Relaxed structures from a DFT study of these cases:
- a 2-atom Co cluster on Ta(110)
- a single Co adatom on Ta(110)
- a 3-atom Co cluster on Ta(110)
- a 4-atom Co cluster on Ta(110)
- a 5-atom Co cluster on Ta(110)
- a 6-atom Co cluster on Ta(110)

They can include metastable forms and reference structures, such as a clean host or a free molecule. Learned potentials proposed many of the starting structures, and made any amorphous part.

A slab (Co5Ta96, net moment 6.1 μB), relaxed in RPBE with the first 48 atoms held:
101
Lattice="11.5673 -8.1793 0 7.7115 10.9058 0 0 0 25.8483" pbc="T T F"
Ta 7.712 -5.453 2.027
Ta 10.603 -5.452 2.027
Ta 3.856 -2.727 2.027
Ta 6.748 -2.727 2.027
Ta 9.64 -2.727 2.027
Ta 12.531 -2.727 2.027
Ta 0 0 2.027
Ta 2.892 0 2.027
Ta 5.784 0 2.027
Ta 8.676 0 2.027
Ta 11.567 0 2.027
Ta 14.459 0 2.027
Ta 1.928 2.727 2.027
Ta 4.82 2.727 2.027
Ta 7.712 2.727 2.027
Ta 10.603 2.727 2.027
Ta 13.495 2.727 2.027
Ta 16.387 2.727 2.027
Ta 3.856 5.452 2.027
Ta 6.748 5.452 2.027
Ta 9.64 5.452 2.027
Ta 12.531 5.452 2.027
Ta 5.784 8.179 2.027
Ta 8.676 8.179 2.027
Ta 9.64 -6.816 4.388
Ta 5.784 -4.09 4.388
Ta 8.676 -4.09 4.388
Ta 11.567 -4.09 4.388
Ta 1.928 -1.363 4.388
Ta 4.82 -1.363 4.388
Ta 7.712 -1.363 4.388
Ta 10.603 -1.363 4.388
Ta 13.495 -1.363 4.388
Ta 0.964 1.363 4.388
Ta 3.856 1.363 4.388
Ta 6.748 1.363 4.388
Ta 9.64 1.363 4.388
Ta 12.531 1.363 4.388
Ta 15.423 1.363 4.388
Ta 2.892 4.09 4.388
Ta 5.784 4.09 4.388
Ta 8.676 4.09 4.388
Ta 11.567 4.09 4.388
Ta 14.459 4.09 4.388
Ta 4.82 6.816 4.388
Ta 7.712 6.816 4.388
Ta 10.603 6.816 4.388
Ta 6.748 9.542 4.388
Ta 13.499 -5.438 6.731
Ta 9.631 -2.738 6.748
Ta 12.522 -2.728 6.732
Ta 15.41 -2.717 6.721
Ta 2.904 0.017 6.696
Ta 5.797 0.009 6.731
Ta 8.678 -0.009 6.732
Ta 11.567 0 6.722
Ta 14.457 0.009 6.732
Ta 17.338 -0.009 6.731
Ta 7.725 2.717 6.721
Ta 10.613 2.728 6.732
Ta 13.503 2.738 6.748
Ta 4.839 2.754 6.698
Ta 6.728 5.426 6.698
Ta 9.635 5.438 6.731
Ta 8.663 8.162 6.696
Ta 7.712 -5.453 6.756
Ta 10.604 -5.465 6.767
Ta 3.848 -2.721 6.751
Ta 6.736 -2.73 6.767
Ta 0.008 -0.006 6.751
Ta 16.399 2.73 6.767
Ta 12.531 5.466 6.767
Ta 3.924 1.46 8.95
Ta 7.643 6.719 8.95
Ta 8.658 -4.115 9.011
Ta 11.535 -4.068 9.01
Ta 14.433 -4.045 8.999
Ta 1.928 -1.363 9.037
Ta 7.743 -1.387 9.01
Ta 10.612 -1.351 8.982
Ta 13.489 -1.359 8.988
Ta 16.337 -1.353 8.999
Ta 6.798 1.353 8.999
Ta 9.646 1.359 8.988
Ta 12.523 1.351 8.982
Ta 15.392 1.386 9.01
Ta 8.702 4.045 8.999
Ta 5.784 4.09 8.99
Ta 11.6 4.068 9.01
Ta 14.477 4.115 9.011
Ta 9.684 -6.848 9.089
Ta 12.562 -6.764 9.058
Ta 5.739 -4.058 9.089
Ta 4.858 -1.317 9.058
Ta 18.276 1.317 9.058
Ta 10.572 6.764 9.058
Co 2.925 0.048 10.775
Co 8.641 8.132 10.775
Co 3.505 -2.478 10.869
Co 0.35 -0.247 10.869
Co 1.927 -1.362 12.309

A slab (Co6Ta96, net moment 8.2 μB), relaxed in r2SCAN+rVV10 with the first 48 atoms held:
102
Lattice="11.4114 -8.0691 0 7.6076 10.7588 0 0 0 25.5" pbc="T T F"
Ta 7.608 -5.379 2
Ta 10.46 -5.379 2
Ta 3.804 -2.69 2
Ta 6.657 -2.69 2
Ta 9.51 -2.69 2
Ta 12.362 -2.69 2
Ta 0 0 2
Ta 2.853 0 2
Ta 5.706 0 2
Ta 8.559 0 2
Ta 11.411 0 2
Ta 14.264 0 2
Ta 1.902 2.69 2
Ta 4.755 2.69 2
Ta 7.608 2.69 2
Ta 10.46 2.69 2
Ta 13.313 2.69 2
Ta 16.166 2.69 2
Ta 3.804 5.379 2
Ta 6.657 5.379 2
Ta 9.51 5.379 2
Ta 12.362 5.379 2
Ta 5.706 8.069 2
Ta 8.559 8.069 2
Ta 9.51 -6.724 4.329
Ta 5.706 -4.035 4.329
Ta 8.559 -4.035 4.329
Ta 11.411 -4.035 4.329
Ta 1.902 -1.345 4.329
Ta 4.755 -1.345 4.329
Ta 7.608 -1.345 4.329
Ta 10.46 -1.345 4.329
Ta 13.313 -1.345 4.329
Ta 0.951 1.345 4.329
Ta 3.804 1.345 4.329
Ta 6.657 1.345 4.329
Ta 9.51 1.345 4.329
Ta 12.362 1.345 4.329
Ta 15.215 1.345 4.329
Ta 2.853 4.035 4.329
Ta 5.706 4.035 4.329
Ta 8.559 4.035 4.329
Ta 11.411 4.035 4.329
Ta 14.264 4.035 4.329
Ta 4.755 6.724 4.329
Ta 7.608 6.724 4.329
Ta 10.46 6.724 4.329
Ta 6.657 9.414 4.329
Ta 11.423 -8.048 6.621
Ta 10.458 -5.382 6.635
Ta 6.654 -2.688 6.637
Ta 9.495 -2.699 6.626
Ta 12.349 -2.704 6.617
Ta 2.854 -0.001 6.639
Ta 5.711 0.003 6.646
Ta 11.41 0.004 6.649
Ta 14.279 0.016 6.624
Ta 1.897 2.676 6.632
Ta 4.752 2.663 6.634
Ta 13.316 2.709 6.64
Ta 16.17 2.702 6.643
Ta 3.785 5.346 6.605
Ta 15.213 5.377 6.639
Ta 5.729 8.096 6.599
Ta 8.571 8.082 6.637
Ta 11.408 8.063 6.636
Ta 8.563 0.009 6.673
Ta 7.61 2.692 6.684
Ta 10.455 2.688 6.681
Ta 6.657 5.374 6.651
Ta 9.502 5.372 6.673
Ta 12.354 5.374 6.652
Ta 4.783 6.701 8.828
Ta 9.496 -6.711 8.89
Ta 12.365 -6.716 8.897
Ta 5.716 -4.025 8.872
Ta 8.551 -4.035 8.889
Ta 11.409 -4.027 8.923
Ta 4.742 -1.355 8.87
Ta 10.412 -1.389 8.914
Ta 1.913 -1.344 8.897
Ta 7.569 -1.339 8.896
Ta 13.291 -1.331 8.892
Ta 3.824 1.309 8.895
Ta 6.678 1.333 8.918
Ta 12.38 1.399 8.93
Ta 18.104 1.405 8.895
Ta 2.815 3.979 8.944
Ta 5.674 3.98 8.931
Ta 11.381 4.047 8.92
Ta 14.246 4.063 8.896
Ta 10.48 6.712 8.895
Ta 7.633 6.775 8.936
Ta 9.547 1.327 8.973
Ta 15.242 1.359 8.968
Ta 8.513 4.057 8.97
Co 15.091 -2.447 10.723
Co 11.768 -0.264 10.71
Co 16.869 -0.014 10.69
Co 6.271 5.599 10.747
Co 12.595 -2.637 10.846
Co 14.322 -0.17 10.841

A slab (Co6Ta96, net moment 8.6 μB), relaxed in r2SCAN+rVV10 with the first 48 atoms held:
102
Lattice="11.4114 -8.0691 0 7.6076 10.7588 0 0 0 25.5" pbc="T T F"
Ta 7.608 -5.379 2
Ta 10.46 -5.379 2
Ta 3.804 -2.69 2
Ta 6.657 -2.69 2
Ta 9.51 -2.69 2
Ta 12.362 -2.69 2
Ta 0 0 2
Ta 2.853 0 2
Ta 5.706 0 2
Ta 8.559 0 2
Ta 11.411 0 2
Ta 14.264 0 2
Ta 1.902 2.69 2
Ta 4.755 2.69 2
Ta 7.608 2.69 2
Ta 10.46 2.69 2
Ta 13.313 2.69 2
Ta 16.166 2.69 2
Ta 3.804 5.379 2
Ta 6.657 5.379 2
Ta 9.51 5.379 2
Ta 12.362 5.379 2
Ta 5.706 8.069 2
Ta 8.559 8.069 2
Ta 9.51 -6.724 4.329
Ta 5.706 -4.035 4.329
Ta 8.559 -4.035 4.329
Ta 11.411 -4.035 4.329
Ta 1.902 -1.345 4.329
Ta 4.755 -1.345 4.329
Ta 7.608 -1.345 4.329
Ta 10.46 -1.345 4.329
Ta 13.313 -1.345 4.329
Ta 0.951 1.345 4.329
Ta 3.804 1.345 4.329
Ta 6.657 1.345 4.329
Ta 9.51 1.345 4.329
Ta 12.362 1.345 4.329
Ta 15.215 1.345 4.329
Ta 2.853 4.035 4.329
Ta 5.706 4.035 4.329
Ta 8.559 4.035 4.329
Ta 11.411 4.035 4.329
Ta 14.264 4.035 4.329
Ta 4.755 6.724 4.329
Ta 7.608 6.724 4.329
Ta 10.46 6.724 4.329
Ta 6.657 9.414 4.329
Ta 9.527 -2.66 6.608
Ta 12.38 -2.68 6.634
Ta 5.727 0.028 6.603
Ta 8.571 0.018 6.642
Ta 11.419 0.016 6.623
Ta 14.265 0 6.634
Ta 7.616 2.704 6.624
Ta 10.459 2.691 6.627
Ta 13.301 2.677 6.623
Ta 16.163 2.67 6.634
Ta 3.803 5.372 6.643
Ta 6.656 5.38 6.634
Ta 9.499 5.367 6.624
Ta 12.349 5.362 6.642
Ta 15.193 5.353 6.607
Ta 11.392 8.04 6.603
Ta 5.713 8.073 6.642
Ta 10.46 -5.379 6.651
Ta 6.657 -2.69 6.653
Ta 0.006 0.009 6.684
Ta 2.856 -0.002 6.69
Ta 1.895 2.681 6.684
Ta 4.744 2.684 6.663
Ta 8.561 8.081 6.664
Ta 8.567 -4.041 8.843
Ta 4.746 -1.339 8.833
Ta 11.435 -3.983 8.93
Ta 10.494 -1.294 8.909
Ta 13.338 -1.339 8.888
Ta 15.218 1.32 8.888
Ta 6.674 1.414 8.895
Ta 9.518 1.364 8.905
Ta 12.355 1.35 8.884
Ta 2.87 4.014 8.907
Ta 8.557 4.036 8.887
Ta 11.397 4.021 8.906
Ta 14.228 3.986 8.908
Ta 17.076 3.995 8.93
Ta 5.694 4.058 8.89
Ta 4.754 6.725 8.875
Ta 7.582 6.727 8.891
Ta 10.401 6.685 8.895
Ta 6.682 9.405 8.907
Ta 12.315 -6.691 8.983
Ta 1.929 -1.357 8.984
Ta 7.628 -1.296 9.011
Ta 3.824 1.324 8.984
Ta 13.274 6.689 9.011
Co 7.585 -5.172 10.706
Co 10.158 -5.166 10.724
Co 4.116 -2.737 10.7
Co 9.307 -2.739 10.706
Co 5.855 -0.279 10.7
Co 6.711 -2.727 10.891

A slab (Co6Ta96, net moment 8.4 μB), relaxed in r2SCAN+rVV10 with the first 48 atoms held:
102
Lattice="11.4114 -8.0691 0 7.6076 10.7588 0 0 0 25.5" pbc="T T F"
Ta 7.608 -5.379 2
Ta 10.46 -5.379 2
Ta 3.804 -2.69 2
Ta 6.657 -2.69 2
Ta 9.51 -2.69 2
Ta 12.362 -2.69 2
Ta 0 0 2
Ta 2.853 0 2
Ta 5.706 0 2
Ta 8.559 0 2
Ta 11.411 0 2
Ta 14.264 0 2
Ta 1.902 2.69 2
Ta 4.755 2.69 2
Ta 7.608 2.69 2
Ta 10.46 2.69 2
Ta 13.313 2.69 2
Ta 16.166 2.69 2
Ta 3.804 5.379 2
Ta 6.657 5.379 2
Ta 9.51 5.379 2
Ta 12.362 5.379 2
Ta 5.706 8.069 2
Ta 8.559 8.069 2
Ta 9.51 -6.724 4.329
Ta 5.706 -4.035 4.329
Ta 8.559 -4.035 4.329
Ta 11.411 -4.035 4.329
Ta 1.902 -1.345 4.329
Ta 4.755 -1.345 4.329
Ta 7.608 -1.345 4.329
Ta 10.46 -1.345 4.329
Ta 13.313 -1.345 4.329
Ta 0.951 1.345 4.329
Ta 3.804 1.345 4.329
Ta 6.657 1.345 4.329
Ta 9.51 1.345 4.329
Ta 12.362 1.345 4.329
Ta 15.215 1.345 4.329
Ta 2.853 4.035 4.329
Ta 5.706 4.035 4.329
Ta 8.559 4.035 4.329
Ta 11.411 4.035 4.329
Ta 14.264 4.035 4.329
Ta 4.755 6.724 4.329
Ta 7.608 6.724 4.329
Ta 10.46 6.724 4.329
Ta 6.657 9.414 4.329
Ta 7.616 -5.384 6.626
Ta 10.468 -5.38 6.637
Ta 6.641 -2.712 6.604
Ta 9.506 -2.704 6.636
Ta 12.351 -2.71 6.632
Ta 2.849 0.008 6.635
Ta 5.693 -0.004 6.64
Ta 8.556 -0.011 6.612
Ta 14.26 -0.003 6.649
Ta 10.47 2.696 6.618
Ta 13.333 2.702 6.644
Ta 16.186 2.706 6.613
Ta 9.506 5.393 6.642
Ta 12.379 5.401 6.609
Ta 8.546 8.065 6.646
Ta 11.4 8.075 6.631
Ta 7.608 10.757 6.63
Ta 15.214 -2.687 6.682
Ta 11.414 -0.008 6.667
Ta 17.106 -0.012 6.673
Ta 1.911 2.697 6.652
Ta 4.766 2.701 6.676
Ta 7.608 2.69 6.664
Ta 6.649 5.369 6.681
Ta 7.548 -1.434 8.827
Ta 11.467 4.125 8.83
Ta 9.516 -6.721 8.884
Ta 12.352 -6.734 8.87
Ta 8.575 -4.072 8.892
Ta 11.435 -4.067 8.903
Ta 5.706 -4.036 8.879
Ta 13.25 -1.411 8.929
Ta 1.9 -1.338 8.877
Ta 4.706 -1.337 8.891
Ta 6.621 1.297 8.929
Ta 9.521 1.334 8.934
Ta 3.773 1.36 8.894
Ta 15.293 1.39 8.878
Ta 2.881 4.027 8.929
Ta 14.304 4.048 8.909
Ta 8.585 4.077 8.935
Ta 7.568 6.73 8.912
Ta 10.432 6.775 8.883
Ta 6.688 9.409 8.893
Ta 10.419 -1.406 8.961
Ta 16.092 -1.324 8.98
Ta 12.447 1.374 8.974
Ta 5.751 4.021 8.978
Co 8.595 -0.107 10.662
Co 13.971 0.152 10.678
Co 10.583 2.689 10.656
Co 11.195 0.24 10.809
Co 8.021 2.397 10.773
Co 9.583 1.294 12.193

A slab (Co6Ta96, net moment 8.3 μB), relaxed in r2SCAN+rVV10 with the first 48 atoms held:
102
Lattice="11.4114 -8.0691 0 7.6076 10.7588 0 0 0 25.5" pbc="T T F"
Ta 7.608 -5.379 2
Ta 10.46 -5.379 2
Ta 3.804 -2.69 2
Ta 6.657 -2.69 2
Ta 9.51 -2.69 2
Ta 12.362 -2.69 2
Ta 0 0 2
Ta 2.853 0 2
Ta 5.706 0 2
Ta 8.559 0 2
Ta 11.411 0 2
Ta 14.264 0 2
Ta 1.902 2.69 2
Ta 4.755 2.69 2
Ta 7.608 2.69 2
Ta 10.46 2.69 2
Ta 13.313 2.69 2
Ta 16.166 2.69 2
Ta 3.804 5.379 2
Ta 6.657 5.379 2
Ta 9.51 5.379 2
Ta 12.362 5.379 2
Ta 5.706 8.069 2
Ta 8.559 8.069 2
Ta 9.51 -6.724 4.329
Ta 5.706 -4.035 4.329
Ta 8.559 -4.035 4.329
Ta 11.411 -4.035 4.329
Ta 1.902 -1.345 4.329
Ta 4.755 -1.345 4.329
Ta 7.608 -1.345 4.329
Ta 10.46 -1.345 4.329
Ta 13.313 -1.345 4.329
Ta 0.951 1.345 4.329
Ta 3.804 1.345 4.329
Ta 6.657 1.345 4.329
Ta 9.51 1.345 4.329
Ta 12.362 1.345 4.329
Ta 15.215 1.345 4.329
Ta 2.853 4.035 4.329
Ta 5.706 4.035 4.329
Ta 8.559 4.035 4.329
Ta 11.411 4.035 4.329
Ta 14.264 4.035 4.329
Ta 4.755 6.724 4.329
Ta 7.608 6.724 4.329
Ta 10.46 6.724 4.329
Ta 6.657 9.414 4.329
Ta 10.462 -5.366 6.643
Ta 9.497 -2.691 6.641
Ta 12.347 -2.686 6.634
Ta 15.192 -2.717 6.607
Ta 0.007 0.012 6.624
Ta 2.865 0.005 6.623
Ta 5.709 -0.007 6.649
Ta 8.559 -0.003 6.636
Ta 11.409 0.007 6.639
Ta 14.25 -0.006 6.638
Ta 17.108 -0.008 6.608
Ta 1.916 2.711 6.619
Ta 4.783 2.706 6.601
Ta 7.621 2.688 6.638
Ta 10.468 2.698 6.65
Ta 6.656 5.366 6.633
Ta 8.547 8.046 6.639
Ta 6.646 -2.696 6.662
Ta 13.322 2.699 6.675
Ta 16.17 2.691 6.665
Ta 9.518 5.383 6.667
Ta 12.366 5.383 6.67
Ta 15.211 5.374 6.673
Ta 11.406 8.065 6.689
Ta 16.093 -1.431 8.807
Ta 3.891 1.401 8.843
Ta 9.527 -6.666 8.936
Ta 8.528 -4.008 8.907
Ta 11.373 -3.993 8.896
Ta 14.238 -4.032 8.905
Ta 1.934 -1.366 8.916
Ta 7.608 -1.347 8.885
Ta 10.46 -1.337 8.872
Ta 13.264 -1.338 8.893
Ta 6.694 1.33 8.894
Ta 9.507 1.337 8.875
Ta 15.171 1.305 8.935
Ta 18.06 1.34 8.938
Ta 1.024 1.421 8.881
Ta 12.33 1.361 8.902
Ta 5.738 3.998 8.892
Ta 8.591 4.002 8.899
Ta 11.426 4.048 8.902
Ta 7.579 6.646 8.925
Ta 13.317 6.712 8.914
Ta 4.753 -1.315 8.958
Ta 14.307 4.01 8.972
Ta 10.438 6.72 8.978
Co 0.173 -0.064 10.737
Co 2.63 0.223 10.679
Co 5.65 7.975 10.652
Co 16.573 2.425 10.772
Co 8.21 8.286 10.759
Co 6.653 9.339 12.207

A slab (Co6Ta96, net moment 6.2 μB), relaxed in RPBE with the first 48 atoms held:
102
Lattice="11.5673 -8.1793 0 7.7115 10.9058 0 0 0 25.8483" pbc="T T F"
Ta 7.712 -5.453 2.027
Ta 10.603 -5.452 2.027
Ta 3.856 -2.727 2.027
Ta 6.748 -2.727 2.027
Ta 9.64 -2.727 2.027
Ta 12.531 -2.727 2.027
Ta 0 0 2.027
Ta 2.892 0 2.027
Ta 5.784 0 2.027
Ta 8.676 0 2.027
Ta 11.567 0 2.027
Ta 14.459 0 2.027
Ta 1.928 2.727 2.027
Ta 4.82 2.727 2.027
Ta 7.712 2.727 2.027
Ta 10.603 2.727 2.027
Ta 13.495 2.727 2.027
Ta 16.387 2.727 2.027
Ta 3.856 5.452 2.027
Ta 6.748 5.452 2.027
Ta 9.64 5.452 2.027
Ta 12.531 5.452 2.027
Ta 5.784 8.179 2.027
Ta 8.676 8.179 2.027
Ta 9.64 -6.816 4.388
Ta 5.784 -4.09 4.388
Ta 8.676 -4.09 4.388
Ta 11.567 -4.09 4.388
Ta 1.928 -1.363 4.388
Ta 4.82 -1.363 4.388
Ta 7.712 -1.363 4.388
Ta 10.603 -1.363 4.388
Ta 13.495 -1.363 4.388
Ta 0.964 1.363 4.388
Ta 3.856 1.363 4.388
Ta 6.748 1.363 4.388
Ta 9.64 1.363 4.388
Ta 12.531 1.363 4.388
Ta 15.423 1.363 4.388
Ta 2.892 4.09 4.388
Ta 5.784 4.09 4.388
Ta 8.676 4.09 4.388
Ta 11.567 4.09 4.388
Ta 14.459 4.09 4.388
Ta 4.82 6.816 4.388
Ta 7.712 6.816 4.388
Ta 10.603 6.816 4.388
Ta 6.748 9.542 4.388
Ta 7.709 -5.453 6.735
Ta 10.594 -5.465 6.726
Ta 12.509 -2.753 6.688
Ta 15.401 -2.751 6.694
Ta 6.749 -2.721 6.729
Ta 9.627 -2.737 6.727
Ta 0.01 0.012 6.726
Ta 2.895 -0.001 6.736
Ta 5.792 0.007 6.744
Ta 11.568 0.001 6.733
Ta 14.48 0.023 6.695
Ta 1.919 2.708 6.728
Ta 4.814 2.709 6.737
Ta 13.501 2.745 6.736
Ta 16.395 2.744 6.728
Ta 12.523 5.446 6.744
Ta 6.746 5.453 6.733
Ta 5.807 8.208 6.688
Ta 8.688 8.189 6.727
Ta 11.566 8.173 6.728
Ta 8.683 0.008 6.77
Ta 7.716 2.731 6.775
Ta 10.599 2.723 6.775
Ta 9.631 5.444 6.77
Ta 5.795 -4.077 8.982
Ta 8.661 -4.08 9.006
Ta 11.553 -4.107 9.04
Ta 4.808 -1.374 8.982
Ta 7.683 -1.351 9.007
Ta 13.481 -1.367 8.959
Ta 3.888 1.34 9.008
Ta 0.979 1.352 9.007
Ta 6.781 1.365 9.028
Ta 11.534 4.089 9.029
Ta 14.43 4.114 9.008
Ta 17.334 4.099 9.006
Ta 4.832 6.822 8.954
Ta 10.63 6.802 9.006
Ta 9.653 9.53 9.006
Ta 6.766 9.567 9.04
Ta 14.423 -4.129 9.066
Ta 10.585 -1.392 9.051
Ta 9.675 1.352 9.088
Ta 12.552 1.383 9.062
Ta 15.456 1.397 9.067
Ta 5.761 4.074 9.063
Ta 8.639 4.1 9.089
Ta 7.726 6.843 9.052
Co 12.718 -2.665 10.829
Co 15.33 -2.532 10.835
Co 11.902 -0.232 10.845
Co 14.546 -0.187 10.839
Co 17.16 -0.062 10.822
Co 6.409 5.685 10.849

A slab (Co6Ta96, net moment 6.9 μB), relaxed in RPBE with the first 48 atoms held:
102
Lattice="11.5673 -8.1793 0 7.7115 10.9058 0 0 0 25.8483" pbc="T T F"
Ta 7.712 -5.453 2.027
Ta 10.603 -5.452 2.027
Ta 3.856 -2.727 2.027
Ta 6.748 -2.727 2.027
Ta 9.64 -2.727 2.027
Ta 12.531 -2.727 2.027
Ta 0 0 2.027
Ta 2.892 0 2.027
Ta 5.784 0 2.027
Ta 8.676 0 2.027
Ta 11.567 0 2.027
Ta 14.459 0 2.027
Ta 1.928 2.727 2.027
Ta 4.82 2.727 2.027
Ta 7.712 2.727 2.027
Ta 10.603 2.727 2.027
Ta 13.495 2.727 2.027
Ta 16.387 2.727 2.027
Ta 3.856 5.452 2.027
Ta 6.748 5.452 2.027
Ta 9.64 5.452 2.027
Ta 12.531 5.452 2.027
Ta 5.784 8.179 2.027
Ta 8.676 8.179 2.027
Ta 9.64 -6.816 4.388
Ta 5.784 -4.09 4.388
Ta 8.676 -4.09 4.388
Ta 11.567 -4.09 4.388
Ta 1.928 -1.363 4.388
Ta 4.82 -1.363 4.388
Ta 7.712 -1.363 4.388
Ta 10.603 -1.363 4.388
Ta 13.495 -1.363 4.388
Ta 0.964 1.363 4.388
Ta 3.856 1.363 4.388
Ta 6.748 1.363 4.388
Ta 9.64 1.363 4.388
Ta 12.531 1.363 4.388
Ta 15.423 1.363 4.388
Ta 2.892 4.09 4.388
Ta 5.784 4.09 4.388
Ta 8.676 4.09 4.388
Ta 11.567 4.09 4.388
Ta 14.459 4.09 4.388
Ta 4.82 6.816 4.388
Ta 7.712 6.816 4.388
Ta 10.603 6.816 4.388
Ta 6.748 9.542 4.388
Ta 7.725 -5.459 6.72
Ta 10.613 -5.452 6.732
Ta 6.729 -2.752 6.694
Ta 3.842 -2.716 6.722
Ta 9.634 -2.743 6.73
Ta 12.516 -2.735 6.733
Ta 2.888 0.01 6.726
Ta 5.77 -0.006 6.735
Ta 8.66 -0.025 6.689
Ta 14.449 0.002 6.729
Ta 1.939 2.738 6.747
Ta 10.626 2.745 6.699
Ta 13.513 2.744 6.731
Ta 16.399 2.733 6.714
Ta 9.637 5.465 6.737
Ta 12.55 5.482 6.698
Ta 8.662 8.175 6.738
Ta 7.711 10.903 6.723
Ta 15.422 -2.724 6.771
Ta 11.557 0.002 6.753
Ta 4.834 2.733 6.771
Ta 7.72 2.72 6.755
Ta 6.743 5.439 6.776
Ta 5.771 8.163 6.766
Ta 12.517 -6.824 8.98
Ta 5.786 -4.089 8.99
Ta 8.703 -4.133 9.001
Ta 11.599 -4.102 9.011
Ta 7.638 -1.466 8.953
Ta 1.922 -1.351 8.987
Ta 4.767 -1.352 9.004
Ta 9.631 1.35 9.016
Ta 3.826 1.377 9.005
Ta 15.458 1.368 9.011
Ta 2.932 4.089 9.028
Ta 14.499 4.11 9.012
Ta 17.356 4.081 8.989
Ta 11.629 4.21 8.961
Ta 7.67 6.82 9.022
Ta 10.57 6.871 8.994
Ta 6.776 9.537 8.999
Ta 10.551 -1.406 9.086
Ta 13.446 -1.375 9.055
Ta 16.332 -1.364 9.085
Ta 6.718 1.313 9.065
Ta 12.575 1.431 9.091
Ta 5.833 4.067 9.097
Ta 8.702 4.125 9.071
Co 10.677 2.707 10.746
Co 8.727 -0.088 10.75
Co 14.104 0.196 10.769
Co 11.388 0.225 10.925
Co 8.135 2.425 10.889
Co 9.743 1.278 12.299
